Relaxed structures from a DFT study of Y on Ga's site at the intrinsic stacking fault on (111) in GaP (F-43m)

They can include metastable forms, forms that only their symmetry keeps from distorting, and reference structures, such as a clean host or a free molecule. Many lattices were held, and may come from another functional. Learned potentials proposed many of the starting structures, and made any amorphous part.

A periodic cell with the fault and a point defect at one site (95 Ga, 96 P and 1 Y atoms), relaxed in r2SCAN:
192
Lattice="11.5961 -6.695 0 0 13.3901 0 0 0 25.2799" pbc="T T T"
P 5.797 -3.346 2.344
P 7.73 0.002 2.344
P 9.667 3.349 2.344
P 0.001 6.693 2.344
P 3.867 6.693 2.344
P 7.733 6.697 2.344
P 9.668 -3.349 2.353
P 0.002 0.001 2.35
P 3.866 0.001 2.35
P 1.934 3.347 2.35
P 5.796 3.346 2.353
P 1.934 10.047 2.353
Ga 7.73 -4.461 3.129
Ga 1.934 -1.11 3.143
Ga 5.8 -1.115 3.133
Ga 9.661 -1.114 3.129
Ga 0.006 2.23 3.143
Ga 3.862 2.23 3.143
Ga 7.735 2.234 3.129
Ga 1.934 5.58 3.133
Ga 5.803 5.581 3.129
Ga 9.664 5.579 3.133
Ga 0.002 8.924 3.129
Ga 3.866 8.924 3.129
P 7.725 -4.458 5.491
P 1.934 -1.11 5.512
P 5.799 -1.115 5.499
P 9.657 -1.112 5.491
P 0.005 2.23 5.512
P 3.862 2.23 5.512
P 7.739 2.238 5.491
P 1.934 5.579 5.499
P 5.807 5.583 5.492
P 9.666 5.58 5.498
P 0.002 8.919 5.491
P 3.865 8.919 5.492
Ga 9.654 -5.573 6.274
Ga 7.73 -2.23 6.289
Ga 11.587 -2.225 6.274
Ga 1.934 1.117 6.327
Ga 5.81 1.122 6.274
Ga 9.665 1.117 6.284
Ga 3.877 4.47 6.274
Ga 7.735 4.466 6.289
Ga 1.934 7.809 6.289
Ga 5.799 7.811 6.284
Ga 0.001 11.147 6.274
Ga 3.867 11.148 6.274
P 9.641 -5.567 8.632
P 11.576 -2.217 8.632
P 5.821 1.127 8.633
P 9.664 1.116 8.648
P 3.887 4.478 8.633
P 5.799 7.811 8.648
P -0.001 11.133 8.633
P 3.868 11.134 8.633
P 7.729 -2.23 8.656
P 1.933 1.116 8.714
P 7.734 4.465 8.656
P 1.934 7.809 8.656
Ga 3.921 -0.031 9.404
Ga 1.933 3.412 9.404
Ga 11.541 6.663 9.403
Ga 5.803 10.036 9.45
Ga 9.661 -3.345 9.452
Ga 7.739 0.001 9.451
Ga 11.593 0.007 9.45
Ga 9.661 3.341 9.451
Ga 5.803 3.35 9.451
Ga 3.87 6.702 9.451
Ga 7.724 6.696 9.451
Ga 1.934 10.039 9.452
P 4.117 -0.145 11.741
P 1.933 3.64 11.74
P 11.342 6.548 11.739
P 9.669 -3.35 11.832
P 7.781 -0.013 11.828
P 11.582 0.051 11.828
P 5.793 3.345 11.832
P 9.627 3.31 11.828
P 3.879 6.745 11.828
P 7.68 6.682 11.828
P 1.933 10.049 11.832
P 5.835 10.005 11.828
Y 1.931 1.116 12.51
Ga 7.736 -2.235 12.629
Ga 11.562 -2.157 12.633
Ga 5.879 1.109 12.634
Ga 9.663 1.116 12.643
Ga 11.55 4.396 12.634
Ga 3.9 4.537 12.634
Ga 7.726 4.461 12.629
Ga 1.932 7.817 12.629
Ga 5.797 7.811 12.643
Ga 9.582 7.804 12.634
Ga 3.913 11.092 12.634
P 3.87 -2.235 15.012
P 7.73 -2.232 15.008
P 5.802 1.112 15.012
P 9.663 1.115 15.018
P -0.001 4.469 15.012
P 3.864 4.469 15.012
P 7.73 4.463 15.007
P 11.59 4.46 15.012
P 1.932 7.81 15.008
P 5.797 7.81 15.018
P 9.658 7.807 15.012
P 1.932 1.115 15.175
Ga 5.801 -3.349 15.808
Ga 9.661 -3.347 15.799
Ga 3.884 -0.012 15.842
Ga 7.732 -0.003 15.807
Ga 5.799 3.348 15.798
Ga 9.66 3.346 15.807
Ga 1.932 3.369 15.842
Ga 0 6.698 15.808
Ga 3.864 6.697 15.807
Ga 7.728 6.692 15.807
Ga 11.576 6.683 15.841
Ga 1.932 10.04 15.799
P 5.801 -3.349 18.173
P 9.663 -3.349 18.165
P 3.882 -0.011 18.199
P 7.731 -0.004 18.173
P 5.796 3.346 18.165
P 9.658 3.346 18.172
P 1.931 3.368 18.199
P 0 6.697 18.173
P 3.862 6.697 18.173
P 7.727 6.691 18.172
P 11.577 6.684 18.199
P 1.931 10.043 18.165
Ga 11.594 -4.464 18.959
Ga 5.809 -1.124 18.978
Ga 9.665 -1.118 18.956
Ga 3.865 2.231 18.959
Ga 7.727 2.229 18.956
Ga 11.594 2.234 18.956
Ga 1.932 5.593 18.978
Ga 5.794 5.577 18.956
Ga 9.65 5.571 18.978
Ga 3.865 8.929 18.956
Ga 7.732 8.923 18.956
Ga 1.932 12.272 18.959
P 7.732 -4.465 21.323
P 11.594 -4.464 21.325
P 5.804 -1.121 21.338
P 9.664 -1.118 21.323
P 3.865 2.232 21.325
P 7.728 2.23 21.322
P 1.932 5.587 21.339
P 5.795 5.577 21.323
P 9.655 5.574 21.338
P -0.001 8.928 21.323
P 3.864 8.928 21.323
P 1.932 12.273 21.325
Ga 9.663 -5.58 22.112
Ga 3.864 -2.232 22.113
Ga 7.737 -2.236 22.117
Ga 1.932 1.115 22.11
Ga 5.797 1.115 22.113
Ga 9.662 1.115 22.107
Ga -0.001 4.462 22.113
Ga 3.864 4.463 22.113
Ga 7.723 4.459 22.117
Ga 1.932 7.818 22.118
Ga 5.797 7.81 22.107
Ga -0.001 11.158 22.112
P 9.665 -5.579 24.477
P 3.865 -2.231 24.477
P 7.735 -2.234 24.481
P 1.933 1.116 24.476
P 5.797 1.116 24.477
P 9.664 1.116 24.473
P 0.001 4.462 24.477
P 3.865 4.463 24.477
P 7.727 4.461 24.481
P 1.933 7.816 24.481
P 5.798 7.811 24.473
P 0.001 11.159 24.477
Ga 5.798 -3.348 25.26
Ga 9.668 -3.35 25.268
Ga 0.001 0 25.264
Ga 3.865 0 25.264
Ga 7.731 0 25.26
Ga 1.933 3.347 25.264
Ga 5.795 3.346 25.268
Ga 9.664 3.348 25.26
Ga 0 6.695 25.26
Ga 3.866 6.695 25.26
Ga 7.731 6.695 25.26
Ga 1.933 10.047 25.268

A periodic cell with the fault and a point defect at one site (95 Ga, 96 P and 1 Y atoms), relaxed in r2SCAN:
192
Lattice="11.5961 -6.695 0 0 13.3901 0 0 0 25.2799" pbc="T T T"
P 5.783 -3.339 2.328
P 9.662 -3.349 2.339
P 0 0 2.346
P 3.865 0.001 2.339
P 7.731 0 2.347
P 1.934 3.346 2.339
P 9.665 3.347 2.339
P 5.813 3.356 2.328
P 0 6.677 2.328
P 3.865 6.695 2.347
P 7.731 6.696 2.339
P 1.931 10.042 2.339
Ga 7.713 -4.453 3.1
Ga 1.934 -1.117 3.131
Ga 5.795 -1.112 3.131
Ga 9.662 -1.121 3.131
Ga 0 2.233 3.131
Ga 3.883 2.242 3.099
Ga 7.735 2.233 3.131
Ga 1.934 5.574 3.131
Ga 5.801 5.582 3.131
Ga 9.662 5.578 3.131
Ga 0 8.906 3.1
Ga 3.861 8.928 3.131
P 7.698 -4.445 5.453
P 1.933 -1.117 5.497
P 5.792 -1.112 5.499
P 9.663 -1.123 5.499
P -0.001 2.232 5.498
P 3.897 2.25 5.453
P 7.736 2.234 5.499
P 1.933 5.572 5.499
P 5.803 5.583 5.499
P 9.663 5.579 5.497
P 0 8.889 5.453
P 3.859 8.929 5.499
Ga 9.621 -5.555 6.23
Ga 1.975 1.14 6.23
Ga 0 11.109 6.23
Ga 3.863 -2.231 6.295
Ga 7.724 -2.228 6.285
Ga 5.804 1.119 6.284
Ga 9.663 1.109 6.285
Ga 0 4.461 6.295
Ga 3.871 4.467 6.284
Ga 7.733 4.464 6.294
Ga 1.933 7.803 6.284
Ga 5.792 7.814 6.285
P 9.45 -5.456 8.566
P 2.146 1.239 8.566
P 0 10.912 8.567
P 3.859 -2.228 8.664
P 7.696 -2.202 8.653
P 5.84 1.131 8.653
P 9.655 1.071 8.653
P 0 4.456 8.664
P 3.9 4.492 8.653
P 7.737 4.467 8.664
P 1.941 7.766 8.653
P 5.755 7.826 8.653
Ga 5.79 -3.343 9.459
Ga 9.619 -3.294 9.454
Y 0 0 9.461
Ga 3.934 0.012 9.454
Ga 7.731 0 9.458
Ga 9.639 3.282 9.454
Ga 1.977 3.401 9.453
Ga 5.806 3.352 9.458
Ga 0 6.686 9.459
Ga 3.865 6.695 9.458
Ga 7.662 6.706 9.454
Ga 1.957 9.977 9.454
P 5.799 -3.348 11.838
P 9.66 -3.348 11.837
P 3.868 0.003 11.837
P 7.731 0 11.836
P 1.937 3.347 11.837
P 5.798 3.347 11.837
P 9.666 3.344 11.837
P 0.001 6.695 11.838
P 3.866 6.695 11.836
P 7.729 6.698 11.837
P 1.931 10.039 11.837
P 0 0 12.089
Ga 3.866 -2.232 12.633
Ga 7.73 -2.229 12.636
Ga 5.801 1.115 12.636
Ga 9.662 1.114 12.636
Ga 0 4.463 12.633
Ga 3.866 4.466 12.636
Ga 7.731 4.463 12.633
Ga 1.935 7.809 12.636
Ga 5.796 7.81 12.636
Ga 9.631 -5.561 12.697
Ga 1.965 1.134 12.697
Ga 0 11.121 12.697
P 3.863 -2.229 15.013
P 7.729 -2.229 15.014
P 5.803 1.117 15.013
P 9.664 1.112 15.013
P 0.001 4.459 15.013
P 3.869 4.466 15.013
P 7.736 4.465 15.013
P 1.934 7.807 15.013
P 5.796 7.812 15.013
P 9.642 -5.567 15.061
P 1.956 1.128 15.061
P 0.001 11.133 15.061
Ga 5.796 -3.346 15.802
Ga 9.66 -3.334 15.822
Ga 0.001 0 15.796
Ga 3.881 -0.002 15.822
Ga 7.732 0 15.803
Ga 5.803 3.349 15.801
Ga 9.656 3.336 15.822
Ga 1.939 3.361 15.822
Ga 0.001 6.691 15.802
Ga 3.866 6.695 15.803
Ga 7.718 6.693 15.822
Ga 1.943 10.031 15.822
P 5.799 -3.348 18.167
P 9.664 -3.341 18.181
P 0.001 0 18.165
P 3.873 -0.003 18.181
P 7.732 0 18.168
P 5.799 3.347 18.167
P 9.659 3.344 18.181
P 1.934 3.354 18.181
P 0.001 6.695 18.167
P 3.866 6.695 18.168
P 7.726 6.692 18.181
P 1.939 10.039 18.181
Ga 7.731 -4.463 18.958
Ga 1.933 -1.115 18.955
Ga 5.804 -1.119 18.961
Ga 9.664 -1.11 18.961
Ga 0.001 2.23 18.955
Ga 3.868 2.232 18.957
Ga 7.727 2.229 18.961
Ga 1.934 5.585 18.961
Ga 5.794 5.576 18.961
Ga 9.666 5.58 18.955
Ga 0.001 8.925 18.958
Ga 3.871 8.924 18.961
P 7.731 -4.463 21.323
P 1.932 -1.115 21.319
P 5.801 -1.117 21.324
P 9.664 -1.113 21.324
P 0.001 2.23 21.319
P 3.867 2.232 21.322
P 7.729 2.23 21.323
P 1.934 5.582 21.323
P 5.797 5.578 21.323
P 9.666 5.58 21.319
P 0.001 8.926 21.323
P 3.868 8.925 21.324
Ga 9.664 -5.579 22.107
Ga 3.865 -2.231 22.101
Ga 7.733 -2.232 22.11
Ga 1.934 1.116 22.107
Ga 5.798 1.114 22.109
Ga 9.663 1.117 22.109
Ga 0.001 4.461 22.101
Ga 3.865 4.463 22.109
Ga 7.733 4.464 22.101
Ga 1.935 7.812 22.11
Ga 5.8 7.809 22.109
Ga 0.001 11.158 22.107
P 9.664 -5.58 24.471
P 3.861 -2.23 24.463
P 7.731 -2.231 24.473
P 1.932 1.115 24.471
P 5.799 1.115 24.473
P 9.663 1.115 24.473
P 0 4.458 24.463
P 3.866 4.464 24.473
P 7.735 4.466 24.463
P 1.933 7.81 24.473
P 5.798 7.81 24.473
P 0 11.159 24.471
Ga 5.791 -3.344 25.248
Ga 5.805 3.351 25.247
Ga 0 6.687 25.248
Ga 9.664 -3.348 25.256
Ga 0 0 25.26
Ga 3.865 -0.001 25.255
Ga 7.731 0 25.261
Ga 1.932 3.347 25.255
Ga 9.663 3.348 25.255
Ga 3.866 6.695 25.261
Ga 7.731 6.694 25.255
Ga 1.933 10.043 25.255

A periodic cell with the fault and a point defect at one site (95 Ga, 96 P and 1 Y atoms), relaxed in r2SCAN:
192
Lattice="11.5961 -6.695 0 0 13.3901 0 0 0 25.2799" pbc="T T T"
P 7.731 -0.001 2.347
P 3.866 6.695 2.347
P 5.803 -3.351 2.357
P 9.665 -3.349 2.354
P 0.001 -0.001 2.351
P 3.865 0 2.354
P 1.933 3.346 2.354
P 5.794 3.344 2.357
P 9.665 3.348 2.354
P 0.001 6.7 2.358
P 7.733 6.694 2.354
P 1.933 10.043 2.354
Ga 7.735 -4.466 3.145
Ga 1.933 -1.116 3.141
Ga 5.8 -1.116 3.135
Ga 9.663 -1.116 3.135
Ga 0.001 2.23 3.141
Ga 3.863 2.229 3.145
Ga 7.732 2.23 3.135
Ga 1.934 5.579 3.135
Ga 5.798 5.579 3.135
Ga 9.665 5.579 3.141
Ga 0.001 8.931 3.145
Ga 3.866 8.925 3.135
P 7.735 -4.466 5.51
P 1.932 -1.116 5.507
P 5.799 -1.115 5.499
P 9.662 -1.116 5.499
P 0 2.231 5.507
P 3.862 2.229 5.51
P 7.732 2.23 5.499
P 1.934 5.579 5.499
P 5.797 5.58 5.499
P 9.665 5.579 5.508
P 0 8.931 5.51
P 3.865 8.925 5.499
Ga 9.668 -5.581 6.302
Ga 3.868 -2.233 6.283
Ga 7.73 -2.231 6.286
Ga 1.929 1.114 6.302
Ga 5.8 1.117 6.286
Ga 9.664 1.114 6.286
Ga 0 4.466 6.283
Ga 3.867 4.464 6.286
Ga 7.729 4.462 6.283
Ga 1.933 7.809 6.286
Ga 5.797 7.812 6.286
Ga 0 11.163 6.302
P 3.87 -2.234 8.644
P 7.727 -2.229 8.649
P 5.802 1.118 8.649
P 9.663 1.112 8.649
P 0 4.47 8.644
P 3.869 4.466 8.649
P 7.725 4.46 8.644
P 1.933 7.806 8.649
P 5.794 7.813 8.648
P 9.666 -5.58 8.67
P 1.93 1.114 8.67
P 0 11.162 8.67
Ga 5.8 -3.348 9.448
Ga 9.662 -3.336 9.434
Ga 3.875 -0.005 9.434
Ga 7.731 0 9.445
Ga 5.796 3.347 9.448
Ga 9.654 3.342 9.434
Ga 1.933 3.359 9.434
Ga 0 6.697 9.448
Ga 3.865 6.695 9.445
Ga 7.72 6.69 9.434
Ga 1.942 10.036 9.434
Ga 0 0 9.487
P 5.801 -3.349 11.827
P 9.662 -3.321 11.804
P 3.889 -0.012 11.804
P 7.731 0 11.82
P 5.795 3.346 11.827
P 9.641 3.333 11.804
P 1.934 3.374 11.804
P 0 6.699 11.827
P 3.865 6.695 11.82
P 7.707 6.683 11.804
P 1.955 10.028 11.804
P -0.001 0 11.887
Ga 9.607 -5.547 12.576
Ga 3.869 -2.234 12.624
Ga 7.728 -2.225 12.626
Ga 1.988 1.148 12.577
Ga 5.806 1.115 12.625
Ga 9.659 1.11 12.625
Ga 0 4.468 12.624
Ga 3.868 4.471 12.625
Ga 7.727 4.461 12.623
Ga 1.937 7.805 12.625
Ga 5.79 7.81 12.626
Ga 0 11.094 12.577
P 9.406 -5.43 14.911
P 2.19 1.265 14.911
P 0.001 10.862 14.911
P 3.862 -2.23 15.002
P 7.696 -2.194 15.003
P 5.848 1.129 15.003
P 9.649 1.067 15.003
P 0 4.459 15.002
P 3.902 4.5 15.003
P 7.735 4.466 15.002
P 1.947 7.762 15.003
P 5.748 7.823 15.003
Y 0.001 0.001 15.656
Ga 5.794 -3.344 15.798
Ga 9.62 -3.279 15.802
Ga 3.947 0.003 15.802
Ga 7.731 0.001 15.813
Ga 9.626 3.276 15.802
Ga 1.976 3.416 15.802
Ga 5.804 3.351 15.798
Ga 0 6.689 15.798
Ga 3.865 6.695 15.813
Ga 7.65 6.699 15.802
Ga 1.971 9.971 15.802
P 5.796 -3.346 18.166
P 9.663 -3.344 18.169
P 3.869 -0.002 18.17
P 7.731 0 18.177
P 5.801 3.349 18.166
P 9.661 3.345 18.169
P 1.934 3.351 18.17
P 0 6.692 18.166
P 3.866 6.695 18.178
P 7.727 6.693 18.169
P 1.936 10.04 18.169
P 0.001 0 18.328
Ga 7.729 -4.462 18.953
Ga 1.95 -1.125 18.997
Ga 5.799 -1.117 18.963
Ga 9.664 -1.115 18.964
Ga 3.868 2.233 18.954
Ga 7.73 2.231 18.964
Ga 0.001 2.251 18.997
Ga 1.933 5.58 18.963
Ga 5.798 5.578 18.963
Ga 9.648 5.57 18.997
Ga 0.001 8.924 18.953
Ga 3.867 8.927 18.963
P 7.732 -4.464 21.321
P 5.801 -1.12 21.33
P 9.666 -1.114 21.33
P 3.865 2.231 21.321
P 7.728 2.231 21.33
P 1.931 5.582 21.33
P 5.797 5.576 21.33
P 0 8.926 21.321
P 3.87 8.926 21.33
P 1.951 -1.127 21.355
P 0.001 2.252 21.355
P 9.646 5.568 21.354
Ga 9.663 -5.579 22.114
Ga 3.878 -2.239 22.135
Ga 7.735 -2.233 22.113
Ga 1.935 1.116 22.115
Ga 5.796 1.113 22.113
Ga 9.663 1.118 22.113
Ga 0.001 4.477 22.135
Ga 3.863 4.462 22.113
Ga 7.719 4.456 22.135
Ga 1.934 7.814 22.113
Ga 5.801 7.808 22.113
Ga 0.001 11.156 22.115
P 9.664 -5.58 24.48
P 3.874 -2.237 24.495
P 7.734 -2.234 24.479
P 1.935 1.115 24.481
P 5.797 1.114 24.479
P 9.665 1.117 24.479
P 0.002 4.471 24.495
P 3.865 4.461 24.479
P 7.725 4.458 24.495
P 1.934 7.812 24.479
P 5.801 7.809 24.479
P 0.002 11.156 24.481
Ga 5.807 -3.353 25.274
Ga 9.666 -3.349 25.269
Ga 0.001 -0.001 25.265
Ga 3.867 -0.001 25.269
Ga 7.732 -0.001 25.262
Ga 1.934 3.346 25.269
Ga 5.792 3.343 25.274
Ga 9.665 3.347 25.269
Ga 0.001 6.702 25.274
Ga 3.867 6.694 25.262
Ga 7.733 6.694 25.269
Ga 1.935 10.042 25.269

A periodic cell with the fault and a point defect at one site (95 Ga, 96 P and 1 Y atoms), relaxed in r2SCAN:
192
Lattice="11.5961 -6.695 0 0 13.3901 0 0 0 25.2799" pbc="T T T"
P 5.792 -3.346 2.343
P 9.631 -3.329 2.296
P 0 -0.001 2.34
P 3.866 0 2.341
P 7.726 0.004 2.343
P 1.933 3.348 2.34
P 9.67 3.35 2.343
P 5.831 3.367 2.297
P -0.001 6.689 2.343
P 3.867 6.689 2.343
P 7.736 6.699 2.343
P 1.933 10.004 2.297
Ga 7.726 -4.46 3.13
Ga 11.554 -4.439 3.07
Ga 5.798 -1.115 3.137
Ga 9.657 -1.113 3.13
Ga 7.737 2.235 3.13
Ga 3.909 2.256 3.073
Ga 1.933 5.578 3.137
Ga 5.804 5.583 3.13
Ga 9.665 5.58 3.137
Ga 0.001 8.92 3.131
Ga 3.865 8.92 3.13
Ga 1.933 12.225 3.072
P 11.38 -4.337 5.406
P 4.081 2.355 5.409
P 1.935 12.027 5.408
P 5.795 -1.112 5.507
P 9.631 -1.086 5.5
P 7.773 2.247 5.5
P 11.588 2.189 5.501
P 1.934 5.574 5.507
P 5.831 5.608 5.5
P 9.669 5.582 5.507
P 3.874 8.884 5.5
P 7.689 8.941 5.5
Ga 7.725 -2.227 6.298
Ga 11.556 -2.176 6.292
Y 1.93 1.118 6.292
Ga 5.866 1.124 6.292
Ga 9.664 1.117 6.298
Ga 11.571 4.402 6.291
Ga 3.907 4.518 6.292
Ga 7.738 4.468 6.298
Ga 1.933 7.804 6.298
Ga 5.798 7.811 6.298
Ga 9.596 7.82 6.292
Ga 3.894 11.097 6.292
P 9.664 -5.578 8.665
P 3.865 -2.232 8.666
P 7.729 -2.23 8.666
P 5.8 1.118 8.666
P 9.664 1.117 8.664
P 0 4.464 8.665
P 3.867 4.464 8.666
P 7.734 4.466 8.666
P 1.933 7.809 8.666
P 5.799 7.812 8.664
P 0.001 11.159 8.665
P 1.935 1.116 8.925
Ga 9.662 -3.345 9.463
Ga 3.899 -0.018 9.525
Ga 7.733 0.003 9.461
Ga 11.594 0 9.462
Ga 5.801 3.35 9.464
Ga 9.666 3.346 9.461
Ga 1.934 3.385 9.525
Ga 3.869 6.696 9.461
Ga 7.731 6.699 9.461
Ga 11.566 6.678 9.525
Ga 1.933 10.041 9.463
Ga 5.797 10.042 9.461
P 5.8 -3.348 11.839
P 9.666 -3.348 11.842
P 7.734 0 11.839
P 5.797 3.348 11.843
P 9.662 3.347 11.839
P 0 6.698 11.839
P 3.866 6.699 11.839
P 7.729 6.695 11.839
P 1.933 10.046 11.843
P 3.889 -0.012 11.887
P 1.933 3.375 11.887
P 11.573 6.683 11.887
Ga 7.732 -2.231 12.635
Ga 1.933 1.117 12.625
Ga 9.663 1.117 12.633
Ga 7.73 4.464 12.635
Ga 1.933 7.813 12.635
Ga 5.798 7.812 12.632
Ga 11.586 -2.22 12.655
Ga 5.813 1.12 12.655
Ga 11.591 4.45 12.655
Ga 3.876 4.476 12.655
Ga 9.649 7.815 12.655
Ga 3.87 11.145 12.655
P 9.658 -5.574 15.025
P 7.73 -2.23 15.011
P 11.59 -2.228 15.026
P 1.933 1.117 15.005
P 5.803 1.121 15.026
P 9.664 1.117 15.009
P 3.872 4.467 15.026
P 7.733 4.465 15.012
P 1.933 7.81 15.012
P 5.798 7.812 15.009
P 0.001 11.153 15.026
P 3.865 11.153 15.026
Ga 5.801 -3.35 15.804
Ga 9.658 -3.343 15.811
Ga 0.002 0.002 15.798
Ga 3.864 0.002 15.798
Ga 7.735 0.001 15.804
Ga 1.933 3.347 15.798
Ga 9.662 3.345 15.805
Ga 5.804 3.352 15.812
Ga -0.001 6.7 15.804
Ga 3.867 6.7 15.804
Ga 7.727 6.696 15.804
Ga 1.933 10.037 15.812
P 5.799 -3.349 18.166
P 9.662 -3.347 18.173
P 0 0.001 18.161
P 3.863 0.001 18.161
P 7.732 0 18.166
P 1.932 3.346 18.161
P 5.799 3.348 18.173
P 9.661 3.346 18.167
P -0.001 6.697 18.166
P 3.865 6.697 18.166
P 7.728 6.695 18.166
P 1.932 10.041 18.173
Ga 5.796 -1.114 18.944
Ga 1.932 5.578 18.944
Ga 9.664 5.58 18.945
Ga 1.932 -1.114 18.951
Ga 9.664 -1.114 18.954
Ga 0.001 2.231 18.951
Ga 3.863 2.231 18.951
Ga 7.731 2.23 18.955
Ga 11.594 2.232 18.955
Ga 5.797 5.581 18.955
Ga 3.867 8.927 18.954
Ga 7.729 8.926 18.954
P 1.932 -1.115 21.315
P 5.793 -1.114 21.305
P 9.663 -1.115 21.318
P 0 2.231 21.315
P 3.864 2.231 21.315
P 7.731 2.231 21.318
P 11.595 2.23 21.318
P 1.932 5.574 21.306
P 5.798 5.58 21.318
P 9.667 5.581 21.307
P 3.866 8.926 21.318
P 7.729 8.926 21.318
Ga 3.865 -2.231 22.099
Ga 7.723 -2.228 22.091
Ga 1.932 1.116 22.105
Ga 5.797 1.114 22.099
Ga 9.663 1.116 22.106
Ga 0.001 4.463 22.099
Ga 3.864 4.463 22.099
Ga 7.737 4.467 22.092
Ga 11.595 4.464 22.1
Ga 1.933 7.803 22.092
Ga 5.798 7.81 22.106
Ga 9.663 7.81 22.099
P 9.663 -5.578 24.462
P 7.715 -2.223 24.451
P 11.594 -2.234 24.463
P 1.933 1.115 24.47
P 5.798 1.117 24.463
P 9.663 1.115 24.472
P 3.867 4.462 24.463
P 7.746 4.472 24.453
P 1.932 7.792 24.452
P 5.798 7.811 24.472
P 0.001 11.157 24.463
P 3.863 11.157 24.463
Ga 9.644 -3.337 25.223
Ga 5.816 3.358 25.224
Ga 1.933 10.021 25.224
Ga 5.793 -3.346 25.255
Ga 3.867 -0.001 25.254
Ga 7.727 0.003 25.255
Ga 11.595 -0.006 25.256
Ga 1.933 3.349 25.254
Ga 9.668 3.348 25.256
Ga 3.867 6.69 25.256
Ga 7.734 6.698 25.256
Ga 11.594 6.694 25.253
